Relaxed point defects in B12Si2Mg (Imma)

Each is one defect in a periodic cell, named by the atoms that it adds and removes. Nearby atoms may have rearranged, and its site needn't be the most stable one. Unless it was free, the lattice is the bulk crystal's, which may come from another functional.

One interstitial Si atom (B96Mg8Si17, charge -2), relaxed in r2SCAN:
121
Lattice="6.2358 0 -8.3672 -6.2358 0 -8.3672 0 10.7572 0" pbc="T T T"
B 0.007 1.781 -16.444
B -0.002 3.587 -16.444
B -0.935 0.61 -15.372
B 0.979 0.61 -15.359
B -0.93 4.777 -15.362
B 0.019 6.323 -15.403
B 0.018 9.831 -15.437
B 0.963 4.769 -15.346
Mg -0.6 2.785 -13.887
Si 0.008 6.948 -13.561
Si 0.013 9.191 -13.627
B -1.722 6.211 -12.948
B 1.74 6.217 -12.937
B -1.669 9.943 -12.878
B 1.704 9.942 -12.876
B -3.14 7.166 -12.368
B 3.173 7.168 -12.363
B -3.104 8.971 -12.31
B 3.144 8.973 -12.304
B -1.674 0.84 -12.236
B 1.709 0.834 -12.238
B -1.671 4.61 -12.183
B 1.685 4.618 -12.161
Si 0.035 1.629 -11.547
Si 0.013 3.916 -11.363
B -2.145 6.104 -11.251
B -3.104 0.932 -11.212
B 3.133 0.935 -11.217
B -3.062 4.531 -11.158
B -4.076 6.027 -11.206
B 4.105 6.026 -11.199
B 2.172 6.103 -11.246
Mg 0.099 8.531 -11.212
B -4.057 10.141 -11.178
B 4.097 10.145 -11.176
B -2.135 10.176 -11.194
B 2.18 10.174 -11.189
B 3.077 4.528 -11.133
B -0.907 6.581 -10.034
B 0.943 6.587 -10.03
Mg 2.91 8.048 -9.887
Mg -2.759 8.141 -9.874
B -0.962 10.279 -9.753
B 0.011 0.998 -9.675
B 1.005 10.286 -9.746
Si -3.119 1.585 -9.369
Si 3.162 1.601 -9.381
B -0.024 3.759 -9.354
Si -3.091 3.837 -9.334
Si 3.087 3.853 -9.282
B 0.022 7.706 -9.02
B 0.023 9.257 -8.76
B -4.804 0.826 -8.68
B -1.43 0.817 -8.674
B 1.459 0.826 -8.662
B 4.831 0.82 -8.687
B -4.811 4.537 -8.662
B 4.821 4.555 -8.668
B -1.361 6.814 -8.408
B 1.381 6.777 -8.404
B -1.401 3.934 -8.336
B 1.347 3.985 -8.347
Si -0.038 5.369 -8.292
B -4.802 6.194 -8.059
B 4.83 6.203 -8.057
B -4.802 9.931 -8.066
B -1.43 9.929 -8.073
B 1.461 9.934 -8.067
B 4.831 9.927 -8.066
B 0.003 1.498 -7.976
B -0.003 3.048 -7.722
Si -3.078 6.913 -7.436
Si 3.098 6.91 -7.434
B 0.016 7.044 -7.388
Si -3.13 9.162 -7.363
Si 3.156 9.16 -7.37
B 0.015 9.757 -7.061
B -0.976 0.47 -6.993
B 0.988 0.471 -6.98
Mg 2.548 2.512 -6.919
Mg -3.201 2.853 -6.865
B -0.971 4.174 -6.723
B 0.892 4.175 -6.698
B -4.07 0.615 -5.569
B -2.158 0.585 -5.561
B 4.09 0.611 -5.565
B -3.053 6.242 -5.586
B 3.067 6.234 -5.595
B 2.169 0.57 -5.543
Mg -0.29 2.269 -5.517
B -2.161 4.665 -5.476
B 2.149 4.656 -5.497
B 4.074 4.741 -5.544
B -4.08 4.75 -5.517
B -3.108 9.828 -5.526
B 3.141 9.821 -5.53
Si 0.006 6.855 -5.384
Si 0.01 9.142 -5.179
B -1.661 6.153 -4.557
B 1.679 6.153 -4.565
B -1.682 9.924 -4.504
B 1.712 9.919 -4.506
B -3.122 1.792 -4.441
B 3.132 1.785 -4.436
B -3.156 3.601 -4.358
B 3.151 3.597 -4.387
B -1.679 0.817 -3.869
B 1.707 0.811 -3.862
B -1.719 4.546 -3.788
B 1.73 4.551 -3.799
Si 0.015 3.806 -3.166
Si 0.027 1.56 -3.128
Mg 0.112 7.793 -2.81
B -0.935 5.974 -1.367
B 0.956 5.966 -1.363
B -0.946 10.139 -1.388
B 0.973 10.137 -1.384
B 0.012 0.918 -1.314
B 0.002 4.417 -1.319
B 0.018 7.155 -0.274
B 0.017 8.967 -0.301

One interstitial Si atom (B96Mg8Si17, charge +3, atomic moments summing to 0.6 μB), loosely relaxed in r2SCAN:
121
Lattice="6.2358 0 -8.3672 -6.2358 0 -8.3672 0 10.7572 0" pbc="T T T"
B -0.055 1.784 -16.448
B -0.056 3.609 -16.442
B 0.895 0.591 -15.364
B 0.891 4.804 -15.36
B -0.058 6.338 -15.397
B -0.056 9.811 -15.4
B -0.998 0.585 -15.348
B -0.999 4.809 -15.345
Mg 0.898 2.693 -13.972
Si -0.072 6.959 -13.539
Si -0.071 9.194 -13.538
B -1.751 6.223 -12.86
B 1.646 6.22 -12.868
B -1.75 9.93 -12.862
B 1.647 9.931 -12.869
B 1.681 0.81 -12.273
B 1.678 4.58 -12.267
B 3.073 7.167 -12.257
B 3.073 8.984 -12.256
B -1.749 0.808 -12.236
B -1.753 4.585 -12.226
B -3.16 7.161 -12.226
B -3.159 8.992 -12.225
Si -0.016 1.553 -11.557
Si -0.012 3.833 -11.548
B -3.203 0.913 -11.211
B 3.067 0.959 -11.218
B 3.065 4.434 -11.214
B -3.209 4.485 -11.203
B 2.118 5.964 -11.165
B 4.008 5.979 -11.171
Mg 0.888 8.075 -11.229
B -4.148 10.174 -11.15
B -2.207 10.172 -11.152
B 2.121 10.188 -11.168
B 4.007 10.173 -11.173
B -4.152 5.981 -11.146
B -2.208 5.983 -11.149
Si -2.101 2.703 -11.032
B -0.041 0.949 -9.692
B -0.047 4.442 -9.686
B -0.997 5.96 -9.747
B 0.9 5.978 -9.738
Mg 3.972 8.075 -9.679
B -0.996 10.187 -9.749
B 0.904 10.167 -9.74
Mg -2.228 8.076 -9.643
Si 3.037 1.575 -9.362
Si 3.033 3.821 -9.355
Si -3.203 1.545 -9.256
Si -3.206 3.846 -9.247
B -4.923 0.809 -8.697
B -1.457 0.825 -8.665
B 1.37 0.823 -8.677
B 4.75 0.831 -8.68
B -4.929 4.585 -8.692
B -1.461 4.568 -8.658
B 1.365 4.57 -8.672
B 4.748 4.563 -8.674
B -0.041 7.162 -8.659
B -0.039 8.984 -8.658
B -0.036 1.786 -8.062
B -0.039 3.608 -8.056
B -4.882 6.209 -8.057
B 4.756 6.208 -8.054
B -4.879 9.937 -8.058
B 4.758 9.937 -8.055
B -1.472 6.214 -8.047
B 1.364 6.208 -8.045
B -1.47 9.933 -8.049
B 1.367 9.938 -8.045
Si -3.198 6.952 -7.387
Si 3.043 6.951 -7.37
Si -3.196 9.196 -7.388
Si 3.047 9.194 -7.37
Mg 4.01 2.693 -7.134
B -0.992 0.577 -6.969
B 0.898 0.594 -6.99
B -0.993 4.817 -6.965
B 0.892 4.801 -6.985
B -0.049 6.343 -7.021
B -0.045 9.807 -7.025
Mg -2.168 2.696 -6.846
B -4.112 0.572 -5.593
B -2.221 0.58 -5.561
B 2.108 0.57 -5.58
B 4.019 0.602 -5.564
B -4.116 4.817 -5.59
B -2.221 4.809 -5.558
B 2.101 4.82 -5.572
B 4.018 4.787 -5.558
Mg 0.828 2.694 -5.544
B -3.169 6.348 -5.525
B 3.068 6.332 -5.506
B -3.167 9.801 -5.528
B 3.071 9.817 -5.511
Si -0.077 6.953 -5.16
Si -0.075 9.199 -5.159
B -3.157 1.78 -4.493
B 3.052 1.762 -4.493
B -3.157 3.61 -4.488
B 3.049 3.628 -4.485
B -1.761 6.211 -4.495
B 1.639 6.213 -4.483
B -1.761 9.94 -4.496
B 1.641 9.939 -4.485
B -1.759 0.817 -3.875
B 1.621 0.827 -3.872
B -1.76 4.572 -3.87
B 1.616 4.566 -3.866
Si -0.09 1.57 -3.209
Si -0.093 3.817 -3.201
Mg 0.797 8.076 -2.833
B -1.019 5.962 -1.389
B 0.868 5.98 -1.376
B -1.018 10.184 -1.393
B 0.872 10.167 -1.38
B -0.074 0.957 -1.349
B -0.077 4.434 -1.346
B -0.056 7.163 -0.296
B -0.055 8.983 -0.296

One interstitial Si atom (B96Mg8Si17, charge +1, atomic moments summing to 0.4 μB), loosely relaxed in r2SCAN:
121
Lattice="6.2358 0 -8.3672 -6.2358 0 -8.3672 0 10.7572 0" pbc="T T T"
B -0.065 1.78 -16.437
B -0.066 3.615 -16.433
B 0.879 0.579 -15.352
B 0.879 4.815 -15.353
B -0.07 6.347 -15.396
B -0.069 9.805 -15.396
B -1.011 0.576 -15.348
B -1.01 4.819 -15.347
Mg 0.95 2.696 -13.963
Si -0.076 6.953 -13.536
Si -0.076 9.198 -13.533
B -1.76 6.21 -12.871
B 1.651 6.227 -12.866
B -1.759 9.94 -12.868
B 1.655 9.923 -12.864
B -1.747 0.824 -12.254
B 1.675 0.805 -12.261
B -1.748 4.571 -12.252
B 1.672 4.582 -12.259
B 3.079 7.168 -12.256
B 3.08 8.981 -12.254
B -3.163 7.15 -12.231
B -3.161 9.001 -12.228
Si -0.016 1.565 -11.593
Si -0.014 3.825 -11.588
B 3.071 0.949 -11.217
B -3.188 0.968 -11.22
B -3.19 4.426 -11.221
B 3.071 4.442 -11.218
B -2.214 5.954 -11.161
B 2.127 5.968 -11.169
B 4.011 5.983 -11.173
Mg 0.909 8.073 -11.245
B -4.139 10.204 -11.151
B -2.214 10.199 -11.159
B 2.129 10.182 -11.169
B 4.012 10.167 -11.172
B -4.139 5.948 -11.15
Si -2.068 2.706 -10.751
B -1.002 5.947 -9.761
B -1.002 10.2 -9.759
B -0.037 0.952 -9.714
B -0.042 4.438 -9.713
B 0.899 5.98 -9.746
Mg -2.203 8.075 -9.663
Mg 3.991 8.076 -9.676
B 0.901 10.166 -9.746
Si 3.035 1.578 -9.362
Si 3.033 3.817 -9.358
Si -3.239 1.55 -9.159
Si -3.243 3.841 -9.147
B -4.938 0.798 -8.685
B -1.456 0.831 -8.668
B 1.366 0.82 -8.686
B 4.745 0.831 -8.679
B -4.943 4.597 -8.684
B -1.459 4.561 -8.667
B 1.362 4.573 -8.684
B 4.742 4.566 -8.676
B -0.049 7.16 -8.671
B -0.047 8.987 -8.668
B -0.034 1.786 -8.064
B -0.036 3.608 -8.059
B -4.893 6.218 -8.053
B -1.475 6.21 -8.058
B 1.357 6.211 -8.055
B 4.749 6.214 -8.059
B -4.891 9.93 -8.052
B -1.473 9.938 -8.056
B 1.359 9.937 -8.052
B 4.748 9.935 -8.058
Si -3.199 6.95 -7.392
Si 3.034 6.953 -7.378
Si -3.198 9.196 -7.39
Si 3.037 9.194 -7.375
Mg 4.012 2.695 -7.089
B -0.989 0.575 -6.972
B 0.896 0.589 -6.996
B -0.991 4.818 -6.972
B 0.892 4.807 -6.993
B -0.049 6.345 -7.031
B -0.047 9.804 -7.032
Mg -2.22 2.694 -6.819
B -4.113 0.561 -5.581
B -2.215 0.572 -5.557
B 2.108 0.572 -5.589
B 4.011 0.588 -5.573
B -4.114 4.827 -5.583
B -2.215 4.818 -5.558
B 2.102 4.818 -5.586
B 4.01 4.803 -5.571
Mg 0.873 2.695 -5.538
B -3.166 6.348 -5.527
B 3.056 6.343 -5.512
B -3.163 9.798 -5.527
B 3.059 9.807 -5.514
Si -0.074 6.954 -5.168
Si -0.072 9.197 -5.165
B -3.152 1.77 -4.486
B 3.049 1.775 -4.538
B -3.153 3.618 -4.484
B 3.046 3.616 -4.535
B -1.755 6.215 -4.498
B 1.641 6.204 -4.487
B -1.754 9.934 -4.496
B 1.643 9.946 -4.484
B -1.753 0.813 -3.87
B 1.633 0.84 -3.881
B -1.753 4.577 -3.868
B 1.631 4.55 -3.879
Si -0.085 1.577 -3.206
Si -0.085 3.812 -3.202
Mg 0.864 8.074 -2.862
B -1.019 5.965 -1.392
B 0.867 5.978 -1.378
B -1.018 10.184 -1.391
B 0.87 10.17 -1.378
B -0.08 0.954 -1.345
B -0.081 4.44 -1.346
B -0.062 7.166 -0.301
B -0.061 8.984 -0.299

One interstitial Si atom (B96Mg8Si17, charge -1, atomic moments summing to 0.5 μB), loosely relaxed in r2SCAN:
121
Lattice="6.2358 0 -8.3672 -6.2358 0 -8.3672 0 10.7572 0" pbc="T T T"
B 0.065 1.794 -16.461
B 0.062 3.603 -16.439
B -0.88 0.612 -15.395
B -0.878 4.791 -15.358
B 0.056 6.329 -15.393
B 0.069 9.825 -15.426
B 0.993 4.793 -15.33
Mg -0.822 2.744 -13.86
B -2.087 4.796 -13.903
Si 0.088 9.199 -13.568
Si 0.08 6.964 -13.538
B -1.627 6.214 -12.855
B -1.632 9.946 -12.906
B 1.775 9.943 -12.903
B 1.745 6.221 -12.827
B -1.635 0.835 -12.284
B 1.774 0.817 -12.267
B -3.053 7.161 -12.26
B -3.053 8.986 -12.285
B 3.176 8.987 -12.277
B -1.61 4.573 -12.194
B 1.739 4.587 -12.173
B 3.171 7.162 -12.246
Si 0.093 1.596 -11.624
Si 0.082 3.835 -11.469
B -3.059 0.956 -11.254
B 3.191 0.96 -11.253
B 3.167 4.44 -11.176
B -3.017 4.459 -11.17
B -3.988 5.979 -11.169
B -2.093 5.977 -11.155
B 4.143 5.952 -11.171
Mg -0.868 8.1 -11.237
B -4 10.171 -11.214
B -2.105 10.196 -11.214
B 2.244 10.177 -11.214
B 2.24 5.981 -11.141
B 0.066 0.97 -9.768
B -0.913 6.053 -9.768
Mg 2.243 8.091 -9.752
B -0.887 10.212 -9.825
B 1.028 10.221 -9.824
B 1.042 5.99 -9.712
Mg -3.984 8.054 -9.71
B 0.065 4.45 -9.602
Si -3.024 1.607 -9.412
Si 3.209 1.618 -9.409
Si -3.015 3.842 -9.283
Si 3.153 3.864 -9.289
B 0.036 7.325 -8.899
B -1.349 0.82 -8.763
B 0.059 9.063 -8.822
B 1.491 0.831 -8.743
B 4.888 0.841 -8.72
B -4.738 0.853 -8.706
B -4.753 4.554 -8.663
B 4.885 4.56 -8.684
B -1.329 4.701 -8.626
B 1.46 4.642 -8.502
B 0.05 1.735 -8.17
B -4.76 6.2 -8.05
B 4.878 6.196 -8.054
B 1.425 6.416 -8.081
B -1.312 6.459 -8.116
B -4.746 9.95 -8.088
B -1.347 9.939 -8.133
B 1.49 9.932 -8.131
B 4.89 9.954 -8.083
B 0.05 3.467 -7.951
Si 3.196 6.949 -7.383
Si -3.063 6.957 -7.364
Si -3.026 9.212 -7.418
Si 3.211 9.185 -7.422
B -1.845 3.788 -7.19
B 0.069 6.922 -7.214
B -0.882 0.552 -7.073
B 0.998 0.551 -7.054
B 0.069 9.805 -7.124
B -5.211 0.595 -7.01
Mg 2.423 2.458 -7.019
Mg -3.782 2.635 -6.934
B 1.15 4.203 -6.706
Si -0.518 5.168 -6.67
Mg -0.522 2.501 -5.707
B -3.992 0.587 -5.586
B -2.092 0.572 -5.616
B 2.218 0.56 -5.597
B 4.123 0.594 -5.609
B -2.275 4.711 -5.552
B -3.046 9.814 -5.556
B 3.184 9.81 -5.566
B 2.302 4.722 -5.52
B -4.083 4.799 -5.506
B -3.091 6.323 -5.506
B 3.187 6.311 -5.524
Si 0.126 6.963 -5.153
Si 0.074 9.206 -5.249
B -3.071 1.784 -4.491
B 3.179 1.785 -4.495
B -1.647 6.173 -4.528
B 1.801 6.175 -4.507
B -1.635 9.933 -4.532
B 1.772 9.923 -4.544
B -3.12 3.59 -4.404
B 3.218 3.608 -4.421
B -1.623 0.837 -3.923
B 1.76 0.814 -3.911
B -1.658 4.522 -3.873
B 1.803 4.552 -3.83
Si 0.087 1.577 -3.225
Si 0.087 3.807 -3.215
Mg -0.886 8.079 -2.844
B -2.094 10.196 -2.833
B 0.074 0.963 -1.366
B -0.875 5.966 -1.38
B 1.01 5.953 -1.378
B -0.875 10.184 -1.406
B 1.02 10.192 -1.415
B 0.066 4.426 -1.344
B 0.053 7.156 -0.302
B 0.06 8.993 -0.319

One interstitial B atom (B97Mg8Si16, charge +1), loosely relaxed in r2SCAN:
121
Lattice="6.2358 0 -8.3672 -6.2358 0 -8.3672 0 10.7572 0" pbc="T T T"
B 0.031 1.787 -16.447
B 0.031 3.616 -16.443
B -0.929 0.587 -15.36
B 0.968 0.591 -15.362
B -0.932 4.817 -15.352
B 0.957 4.807 -15.364
B -0.014 6.347 -15.398
B 0.001 9.813 -15.406
Mg 0.945 2.676 -13.892
Si 0.015 6.963 -13.529
Si 0.018 9.207 -13.54
B 1.712 6.211 -12.901
B 1.699 9.941 -12.862
B -1.709 9.96 -12.875
B -1.704 6.219 -12.835
B -1.705 0.847 -12.257
B 1.708 4.565 -12.257
B -3.168 7.167 -12.292
B 3.107 7.159 -12.282
B -3.157 9.009 -12.278
B 3.1 8.984 -12.26
B 1.705 0.825 -12.241
B -1.709 4.549 -12.228
Si -0.015 1.568 -11.575
Si -0.013 3.808 -11.589
Mg -1.062 8.202 -11.251
B -3.12 0.984 -11.235
B 3.122 0.955 -11.211
B -3.133 4.41 -11.219
B 3.124 4.431 -11.227
B -4.113 5.969 -11.189
B -2.261 5.953 -11.155
B 2.174 5.97 -11.198
B 4.064 5.957 -11.181
B -4.079 10.206 -11.196
B -2.191 10.238 -11.176
B 2.161 10.175 -11.175
B 4.058 10.188 -11.162
B -0.883 5.816 -9.754
B 0.962 5.941 -9.77
Mg -3.944 8.191 -9.8
B -0.969 10.213 -9.752
B 0.931 10.189 -9.761
B 0.009 0.97 -9.704
B 0.046 4.346 -9.704
Mg 2.197 8.103 -9.727
Si -3.133 1.565 -9.365
Si 3.105 1.571 -9.353
Si -3.14 3.801 -9.352
Si 3.12 3.818 -9.364
B -1.996 7.049 -9.384
B -4.811 0.829 -8.685
B -1.407 0.843 -8.679
B 1.426 0.824 -8.683
B 4.83 0.833 -8.69
B -1.377 4.437 -8.66
B -4.812 4.581 -8.682
B 1.438 4.552 -8.684
B 4.83 4.566 -8.686
B -0.025 7.173 -8.694
B -0.027 9.01 -8.668
B 0.041 1.766 -8.055
B -1.396 6.094 -8.068
B -4.842 6.219 -8.068
B 1.418 6.19 -8.062
B 4.813 6.209 -8.069
B -4.814 9.933 -8.063
B 1.417 9.937 -8.057
B 4.823 9.946 -8.063
B -1.417 9.951 -8.056
B 0.054 3.564 -8.041
Si -3.147 6.992 -7.445
Si 3.135 6.959 -7.391
Si -3.093 9.214 -7.359
Si 3.141 9.199 -7.396
Mg 4.081 2.693 -7.061
B -0.929 0.578 -6.98
B 0.97 0.589 -6.993
Mg -2.218 2.621 -7.017
B -0.928 4.756 -6.969
B 0.963 4.779 -6.987
B -0.008 6.325 -7.033
B 0.003 9.809 -7.034
B -4.05 0.577 -5.57
B -2.158 0.586 -5.556
B 2.182 0.586 -5.59
B 4.077 0.602 -5.58
B -4.055 4.8 -5.591
B -2.151 4.762 -5.565
B 2.186 4.801 -5.578
B 4.082 4.796 -5.559
B -3.083 6.292 -5.559
Mg 0.953 2.674 -5.49
B 3.114 6.334 -5.527
B -3.12 9.812 -5.513
B 3.113 9.821 -5.538
Si 0.014 6.95 -5.186
Si 0.015 9.201 -5.171
B -3.095 1.776 -4.48
B 3.138 1.791 -4.504
B -3.095 3.596 -4.485
B 3.135 3.606 -4.498
B -1.697 6.192 -4.517
B 1.691 6.197 -4.523
B -1.701 9.941 -4.491
B 1.697 9.957 -4.514
B -1.699 0.826 -3.87
B 1.699 0.841 -3.891
B -1.694 4.55 -3.877
B 1.694 4.553 -3.883
Si -0.02 1.574 -3.206
Si -0.02 3.813 -3.2
Mg -0.934 8.081 -2.846
B -0.954 5.973 -1.391
B 0.93 5.979 -1.399
B -0.954 10.179 -1.385
B 0.94 10.196 -1.396
B 0.011 0.962 -1.345
B 0.011 4.439 -1.346
B -0.023 7.171 -0.312
B -0.018 8.987 -0.305

One interstitial B atom (B97Mg8Si16, charge +3), loosely relaxed in r2SCAN:
121
Lattice="6.2358 0 -8.3672 -6.2358 0 -8.3672 0 10.7572 0" pbc="T T T"
B -0.039 1.767 -16.448
B -0.045 3.596 -16.447
B 0.901 0.565 -15.364
B -0.997 4.792 -15.356
B 0.887 4.795 -15.359
B -0.066 6.33 -15.4
B -0.052 9.792 -15.402
B -0.996 0.563 -15.348
Mg 0.882 2.612 -14.025
Si -0.08 6.956 -13.545
Si -0.079 9.192 -13.54
B -1.753 6.192 -12.878
B 1.63 6.215 -12.861
B -1.757 9.931 -12.867
B 1.645 9.927 -12.863
B 1.654 0.822 -12.255
B -1.772 4.538 -12.257
B -3.187 7.164 -12.274
B 3.066 7.16 -12.254
B 3.074 8.979 -12.252
B -1.768 0.81 -12.245
B 1.648 4.589 -12.232
B -3.163 8.981 -12.248
Si -0.076 1.515 -11.584
Si -0.027 3.743 -11.598
Mg 0.893 8.119 -11.269
B -3.173 0.95 -11.221
B 3.068 0.948 -11.218
B -3.215 4.416 -11.226
B 3.052 4.427 -11.208
B -2.257 5.998 -11.193
B 2.113 5.967 -11.159
B 4.004 5.968 -11.17
B -4.119 10.177 -11.16
B -2.219 10.173 -11.175
B 2.124 10.184 -11.165
B 4.015 10.166 -11.173
B -1.633 4.451 -10.454
B -0.993 10.188 -9.759
B -0.043 0.951 -9.699
B -0.045 4.417 -9.686
B -0.988 5.996 -9.733
B 0.901 5.973 -9.747
Mg 3.984 8.09 -9.689
B 0.904 10.165 -9.748
Mg -2.327 8.205 -9.65
Si 3.045 1.541 -9.359
Si 3.043 3.8 -9.358
Si -3.179 1.512 -9.342
Si -3.254 3.744 -9.297
B -4.878 0.81 -8.683
B -1.457 0.821 -8.669
B 1.368 0.814 -8.681
B 4.767 0.818 -8.681
B 1.368 4.539 -8.672
B 4.755 4.55 -8.679
B -4.909 4.601 -8.697
B -0.044 8.982 -8.67
B -1.49 4.545 -8.648
B -0.038 7.167 -8.649
B -0.041 1.763 -8.066
B -4.889 6.21 -8.06
B 1.352 6.179 -8.052
B 4.755 6.193 -8.064
B -4.873 9.925 -8.055
B -1.468 9.927 -8.055
B 1.367 9.927 -8.055
B 4.764 9.922 -8.061
B -0.048 3.578 -8.038
B -1.501 6.204 -8.046
Si 3.035 6.936 -7.386
Si -3.212 6.951 -7.382
Si -3.192 9.192 -7.369
Si 3.045 9.182 -7.383
Mg 3.999 2.632 -7.091
B -0.988 0.556 -6.973
B 0.905 0.573 -6.989
B -1.023 4.786 -6.951
B 0.873 4.764 -6.985
B -0.074 6.31 -7.023
B -0.044 9.791 -7.032
Mg -2.232 2.595 -6.893
B -4.111 0.555 -5.58
B -2.217 0.565 -5.553
B 2.122 0.554 -5.578
B 4.011 0.576 -5.567
B -4.144 4.799 -5.577
B -2.254 4.783 -5.554
B 2.111 4.772 -5.571
B 4.008 4.77 -5.589
Mg 0.868 2.61 -5.489
B -3.186 6.331 -5.522
B 3.063 6.307 -5.527
B -3.166 9.794 -5.516
B 3.067 9.79 -5.523
Si -0.089 6.934 -5.167
Si -0.075 9.189 -5.169
B -3.166 1.767 -4.482
B 3.071 1.76 -4.485
B -3.182 3.593 -4.478
B 3.051 3.573 -4.505
B -1.776 6.192 -4.497
B 1.629 6.187 -4.492
B -1.755 9.927 -4.493
B 1.646 9.919 -4.491
B -1.757 0.809 -3.868
B 1.642 0.814 -3.878
B 1.608 4.534 -3.877
B -1.775 4.556 -3.869
Si -0.078 1.549 -3.201
Si -0.104 3.785 -3.2
B 2.081 5.962 -2.794
Mg 0.8 8.117 -2.844
B -0.067 4.424 -1.352
B -1.018 5.952 -1.396
B 0.871 5.976 -1.386
B -1.001 10.179 -1.393
B 0.896 10.163 -1.378
B -0.049 0.945 -1.341
B -0.058 7.157 -0.304
B -0.047 8.975 -0.3

One interstitial B atom (B97Mg8Si16, charge -1), loosely relaxed in r2SCAN:
121
Lattice="6.2358 0 -8.3672 -6.2358 0 -8.3672 0 10.7572 0" pbc="T T T"
B -0.025 1.756 -16.456
B 0.014 3.573 -16.428
B -0.049 9.81 -15.478
B -1.002 0.565 -15.386
B 0.906 0.581 -15.388
B -0.053 6.308 -15.381
B -0.968 4.766 -15.336
B 0.922 4.767 -15.335
Mg 0.855 2.746 -13.818
Si -0.055 9.158 -13.7
Si -0.045 6.924 -13.529
B -1.771 6.203 -12.924
B 1.677 6.2 -12.887
B -1.726 9.931 -12.888
B 1.623 9.926 -12.889
B -1.736 0.836 -12.251
B 1.633 0.834 -12.252
B 3.094 7.148 -12.293
B -3.19 7.161 -12.322
B -3.162 8.963 -12.282
B 3.063 8.956 -12.282
B -1.709 4.59 -12.167
B 1.668 4.568 -12.206
Si -0.072 1.655 -11.547
Si -0.01 3.938 -11.355
Mg 0.012 8.773 -11.349
B -3.156 0.941 -11.219
B 3.067 0.914 -11.238
B -3.11 4.484 -11.154
B 3.05 4.477 -11.155
B 2.149 6.006 -11.214
B 4.055 5.983 -11.154
B -2.238 6.055 -11.245
B -4.11 10.144 -11.179
B 4.021 10.134 -11.184
B -2.2 10.191 -11.191
B 2.1 10.175 -11.194
B -4.096 6.006 -11.149
B -0.904 6.686 -10.399
B 0.814 6.55 -10.26
Mg 2.662 8.019 -9.859
B -0.043 1.042 -9.665
Mg -2.46 8.163 -9.693
B -1.009 10.3 -9.727
B 0.906 10.283 -9.721
Si 3.081 1.525 -9.4
Si -3.183 1.613 -9.369
B 0.236 4.293 -9.361
B -0.073 7.674 -9.432
Si 3.13 3.762 -9.342
Si -3.07 3.865 -9.301
B -0.221 6.003 -8.821
B -4.859 0.81 -8.708
B 4.774 0.788 -8.706
B -1.474 0.865 -8.652
B 1.382 0.861 -8.663
B 4.83 4.51 -8.665
B -0.049 9.139 -8.703
B -4.806 4.559 -8.649
B -1.29 4.438 -8.545
B 1.539 4.062 -8.271
B 4.768 6.166 -8.053
B -4.858 9.911 -8.083
B 4.757 9.882 -8.099
B -1.476 9.955 -8.065
B 1.382 9.958 -8.057
B -0.044 1.707 -7.977
B 1.342 5.755 -8.034
B -4.872 6.188 -8.017
B -0.01 3.397 -7.808
B -1.513 5.919 -7.751
Si 2.985 6.806 -7.457
Si -3.167 6.889 -7.363
Si 3.055 9.103 -7.4
Si -3.172 9.156 -7.375
Mg 3.894 2.728 -7.081
B -1.005 0.531 -6.968
B 0.922 0.555 -6.977
Mg -2.259 2.6 -6.957
B 0.002 6.098 -7.012
B -0.042 9.778 -7.047
B -0.95 4.55 -6.765
B 0.957 4.561 -6.759
B -4.133 0.574 -5.586
B -2.223 0.561 -5.561
B 2.136 0.553 -5.578
B 4.031 0.578 -5.582
B 3.033 6.276 -5.552
B -2.21 4.711 -5.477
B 2.139 4.74 -5.455
B 4.039 4.748 -5.518
B -4.092 4.777 -5.543
B -3.136 6.292 -5.503
B -3.181 9.794 -5.527
B 3.075 9.778 -5.539
Mg 0.878 2.635 -5.439
Si -0.047 6.903 -5.218
Si -0.065 9.143 -5.183
B -3.159 1.765 -4.474
B 3.089 1.769 -4.471
B -1.727 6.172 -4.49
B 1.646 6.185 -4.474
B -1.76 9.907 -4.509
B 1.653 9.909 -4.504
B -3.158 3.588 -4.414
B 3.115 3.598 -4.404
B -1.756 0.792 -3.881
B 1.657 0.798 -3.879
B -1.752 4.544 -3.793
B 1.683 4.556 -3.779
Si -0.072 1.546 -3.204
Si -0.05 3.794 -3.15
Mg 0.544 7.992 -2.736
B -0.047 0.913 -1.353
B -0.986 5.948 -1.372
B -1.021 10.13 -1.418
B 0.906 10.14 -1.398
B 0.009 4.411 -1.306
B 0.915 5.963 -1.339
B -0.051 7.134 -0.275
B -0.047 8.945 -0.321
